Relaxed structures: P4/nmm TaMoN(001) on Pnma SnSe(100)

10 cells of TaMoN(001) on 5 of SnSe(100), with [100] along [011]; the film is strained by +4.7% and −4.1% in the plane and +0.3% along its normal. The learned potential PET-MAD placed the film on the substrate, for up to three pairs of terminations. DFT then relaxed up to 6 Å on each side of the interface, with the rest of the substrate held and the rest of the film rigid, and the same atoms of each slab alone.

The interface (40 Mo, 40 N, 40 Se, 40 Sn and 40 Ta atoms), relaxed in r2SCAN+rVV10:
200
Lattice="4.1122 4.6081 0 -12.3366 9.2161 0 0 0 50.4" pbc="T T F"
Sn -5.156 4.126 6.962
Sn -1.044 4.126 6.962
Sn 3.068 4.126 6.962
Sn -9.268 8.734 6.962
Sn -5.156 8.734 6.962
Se 1.012 2.27 7.267
Se -7.212 6.878 7.267
Se -3.1 6.878 7.267
Se 1.012 6.878 7.267
Se -7.212 11.486 7.267
Se -5.158 4.575 9.664
Se -1.045 4.575 9.664
Se 3.067 4.575 9.664
Se -9.27 9.184 9.664
Se -5.158 9.184 9.664
Sn 1.01 1.81 9.967
Sn -7.215 6.418 9.967
Sn -3.103 6.418 9.967
Sn 1.01 6.418 9.967
Sn -7.215 11.026 9.967
Sn -1.028 2.869 12.726
Sn -9.252 7.477 12.726
Sn -5.14 7.477 12.726
Sn -1.028 7.477 12.726
Sn -9.252 12.085 12.726
Se -3.084 4.697 13.062
Se 1.028 4.697 13.062
Se -11.309 9.305 13.062
Se -7.196 9.305 13.062
Se -3.084 9.305 13.062
Se -1.028 2.393 15.451
Se -9.252 7.001 15.451
Se -5.14 7.001 15.451
Se -1.028 7.001 15.451
Se -9.252 11.609 15.451
Sn -3.084 5.173 15.786
Sn 1.028 5.173 15.786
Sn -11.309 9.781 15.786
Sn -7.196 9.781 15.786
Sn -3.084 9.781 15.786
Sn -5.14 4.043 18.469
Sn -1.028 4.043 18.469
Sn 3.084 4.043 18.469
Sn -9.252 8.651 18.469
Sn -5.14 8.651 18.469
Se 1.028 2.216 18.805
Se -7.196 6.824 18.805
Se -3.084 6.824 18.805
Se 1.028 6.824 18.805
Se -7.196 11.432 18.805
Se -5.14 4.519 21.194
Se -1.028 4.519 21.194
Se 3.084 4.519 21.194
Se -9.252 9.128 21.194
Se -5.14 9.128 21.194
Sn 1.028 1.739 21.529
Sn -7.196 6.347 21.529
Sn -3.084 6.347 21.529
Sn 1.028 6.347 21.529
Sn -7.196 10.956 21.529
Sn -1.142 2.754 23.918
Sn -1.205 7.398 24.034
Sn -5.013 7.839 23.965
Sn -9.217 7.501 24.073
Sn -9.311 12.062 24.286
Se -3.216 4.483 24.493
Se 0.879 4.639 24.538
Se -2.858 9.627 24.467
Se -11.357 9.311 24.56
Se -6.905 9.762 24.58
Sn -7.091 5.297 27.144
Se -8.825 7.447 27.126
Se -9.33 11.631 27.072
Se -1.33 2.125 27.171
Sn -3.099 4.31 27.152
Sn 0.825 4.795 27.18
Se -1.438 6.357 27.161
Se -4.663 7.844 27.188
Sn -6.904 9.407 27.202
Sn -11.188 9.74 27.16
N 0.844 2.268 29.779
N -1.598 4.132 29.779
N 2.902 4.574 29.777
N -4.102 5.95 29.779
N 0.459 6.431 29.784
N -6.606 7.781 29.787
N -2.038 8.264 29.777
N -9.055 9.63 29.777
N -4.54 10.082 29.783
N -6.992 11.938 29.776
Ta -1.409 2.054 30.013
Ta -1.762 6.221 29.997
Ta -8.845 7.547 30.014
Ta -4.385 7.996 30.002
Ta -9.243 11.711 30.008
Ta -3.877 3.905 30.055
Ta 0.665 4.343 30.074
Ta -6.369 5.7 30.058
Ta -11.313 9.394 30.071
Ta -6.81 9.871 30.071
Mo 0.836 2.269 31.933
Mo -1.631 4.119 31.927
Mo 2.892 4.575 31.933
Mo -4.095 5.961 31.926
Mo 0.429 6.423 31.933
Mo -6.578 7.793 31.935
Mo -2.05 8.253 31.925
Mo -9.045 9.638 31.93
Mo -4.517 10.097 31.93
Mo -6.986 11.942 31.935
Mo -1.427 2.043 33.424
Mo -3.897 3.884 33.422
Mo 0.628 4.346 33.424
Mo -6.364 5.725 33.422
Mo -1.842 6.186 33.423
Mo -8.836 7.565 33.424
Mo -4.306 8.03 33.424
Mo -11.299 9.412 33.424
Mo -6.779 9.869 33.425
Mo -9.244 11.715 33.425
Ta 0.831 2.271 35.267
Ta -1.636 4.114 35.267
Ta 2.887 4.575 35.267
Ta -4.103 5.957 35.267
Ta 0.42 6.418 35.267
Ta -6.571 7.8 35.267
Ta -2.047 8.261 35.267
Ta -9.038 9.643 35.267
Ta -4.514 10.104 35.267
Ta -6.982 11.947 35.267
N -1.432 2.039 35.613
N -3.9 3.882 35.613
N 0.624 4.343 35.613
N -6.367 5.726 35.613
N -1.844 6.186 35.613
N -8.834 7.569 35.613
N -4.311 8.03 35.613
N -11.302 9.412 35.613
N -6.778 9.873 35.613
N -9.246 11.716 35.613
N 0.831 2.269 37.521
N -1.636 4.112 37.521
N 2.887 4.573 37.521
N -4.104 5.956 37.521
N 0.42 6.417 37.521
N -6.571 7.799 37.521
N -2.048 8.26 37.521
N -9.038 9.642 37.521
N -4.515 10.103 37.521
N -6.982 11.946 37.521
Ta -1.431 2.039 37.869
Ta -3.898 3.882 37.869
Ta 0.625 4.343 37.869
Ta -6.365 5.726 37.869
Ta -1.842 6.186 37.869
Ta -8.833 7.569 37.869
Ta -4.309 8.03 37.869
Ta -11.3 9.412 37.869
Ta -6.777 9.873 37.869
Ta -9.244 11.716 37.869
Mo 0.824 2.267 39.702
Mo -1.643 4.111 39.702
Mo 2.88 4.571 39.702
Mo -4.11 5.954 39.702
Mo 0.413 6.415 39.702
Mo -6.578 7.797 39.702
Mo -2.054 8.258 39.702
Mo -9.045 9.64 39.702
Mo -4.522 10.101 39.702
Mo -6.989 11.944 39.702
Mo -1.432 2.037 41.2
Mo -3.9 3.88 41.2
Mo 0.624 4.341 41.2
Mo -6.367 5.723 41.2
Mo -1.843 6.184 41.2
Mo -8.834 7.567 41.2
Mo -4.311 8.028 41.2
Mo -11.302 9.41 41.2
Mo -6.778 9.871 41.2
Mo -9.245 11.714 41.2
Ta 0.829 2.267 43.022
Ta -1.639 4.111 43.022
Ta 2.885 4.571 43.022
Ta -4.106 5.954 43.022
Ta 0.417 6.415 43.022
Ta -6.573 7.797 43.022
Ta -2.05 8.258 43.022
Ta -9.041 9.64 43.022
Ta -4.517 10.101 43.022
Ta -6.984 11.944 43.022
N -1.434 2.035 43.399
N -3.902 3.878 43.399
N 0.622 4.339 43.399
N -6.369 5.722 43.399
N -1.846 6.183 43.399
N -8.836 7.565 43.399
N -4.313 8.026 43.399
N -11.304 9.408 43.399
N -6.78 9.869 43.399
N -9.248 11.712 43.399

The strained slab of P4/nmm TaMoN(001) alone (40 Mo, 40 N and 40 Ta atoms), relaxed in r2SCAN+rVV10:
120
Lattice="4.1122 4.6081 0 -12.3366 9.2161 0 0 0 26.88" pbc="T T F"
N 0.812 2.339 6.596
N -1.655 4.183 6.597
N 2.868 4.643 6.596
N -4.123 6.026 6.597
N 0.401 6.487 6.596
N -6.59 7.869 6.596
N -2.066 8.33 6.597
N -9.057 9.712 6.596
N -4.534 10.173 6.597
N -7.001 12.016 6.596
Ta -1.448 2.109 6.99
Ta -3.915 3.953 6.99
Ta 0.608 4.413 6.99
Ta -6.382 5.795 6.99
Ta -1.858 6.257 6.99
Ta -8.848 7.639 6.99
Ta -4.328 8.1 6.99
Ta -11.316 9.482 6.99
Ta -6.794 9.944 6.99
Ta -9.263 11.786 6.99
Mo 0.812 2.339 8.799
Mo -1.656 4.182 8.799
Mo 2.868 4.643 8.799
Mo -4.123 6.025 8.799
Mo 0.4 6.486 8.799
Mo -6.59 7.869 8.799
Mo -2.067 8.329 8.799
Mo -9.058 9.712 8.799
Mo -4.534 10.172 8.799
Mo -7.002 12.016 8.799
Mo -1.45 2.108 10.302
Mo -3.917 3.952 10.302
Mo 0.606 4.413 10.302
Mo -6.385 5.795 10.302
Mo -1.861 6.256 10.302
Mo -8.852 7.638 10.302
Mo -4.328 8.099 10.302
Mo -11.319 9.482 10.302
Mo -6.796 9.942 10.302
Mo -9.263 11.785 10.302
Ta 0.814 2.34 12.14
Ta -1.653 4.183 12.14
Ta 2.87 4.644 12.14
Ta -4.121 6.026 12.14
Ta 0.403 6.487 12.14
Ta -6.588 7.869 12.14
Ta -2.064 8.33 12.14
Ta -9.055 9.713 12.14
Ta -4.532 10.173 12.14
Ta -6.999 12.017 12.14
N -1.45 2.108 12.486
N -3.917 3.951 12.486
N 0.606 4.412 12.486
N -6.384 5.795 12.486
N -1.861 6.255 12.486
N -8.852 7.638 12.486
N -4.328 8.098 12.486
N -11.319 9.481 12.486
N -6.796 9.942 12.486
N -9.263 11.785 12.486
N 0.814 2.338 14.395
N -1.654 4.181 14.395
N 2.87 4.642 14.395
N -4.121 6.025 14.395
N 0.402 6.486 14.395
N -6.588 7.868 14.395
N -2.065 8.329 14.395
N -9.056 9.711 14.395
N -4.532 10.172 14.395
N -7 12.015 14.395
Ta -1.448 2.108 14.742
Ta -3.915 3.951 14.742
Ta 0.608 4.412 14.742
Ta -6.383 5.795 14.742
Ta -1.859 6.255 14.742
Ta -8.85 7.638 14.742
Ta -4.326 8.099 14.742
Ta -11.317 9.481 14.742
Ta -6.794 9.942 14.742
Ta -9.261 11.785 14.742
Mo 0.807 2.336 16.576
Mo -1.66 4.18 16.576
Mo 2.863 4.64 16.576
Mo -4.128 6.023 16.576
Mo 0.396 6.484 16.576
Mo -6.595 7.866 16.576
Mo -2.071 8.327 16.576
Mo -9.062 9.709 16.576
Mo -4.539 10.17 16.576
Mo -7.006 12.013 16.576
Mo -1.45 2.106 18.073
Mo -3.917 3.949 18.073
Mo 0.607 4.41 18.073
Mo -6.384 5.793 18.073
Mo -1.861 6.253 18.073
Mo -8.852 7.636 18.073
Mo -4.328 8.097 18.073
Mo -11.319 9.479 18.073
Mo -6.795 9.94 18.073
Mo -9.263 11.783 18.073
Ta 0.811 2.336 19.895
Ta -1.656 4.179 19.895
Ta 2.868 4.64 19.895
Ta -4.123 6.023 19.895
Ta 0.4 6.484 19.895
Ta -6.591 7.866 19.895
Ta -2.067 8.327 19.895
Ta -9.058 9.709 19.895
Ta -4.534 10.17 19.895
Ta -7.002 12.013 19.895
N -1.452 2.104 20.272
N -3.919 3.947 20.272
N 0.604 4.408 20.272
N -6.386 5.791 20.272
N -1.863 6.252 20.272
N -8.854 7.634 20.272
N -4.33 8.095 20.272
N -11.321 9.477 20.272
N -6.798 9.938 20.272
N -9.265 11.781 20.272
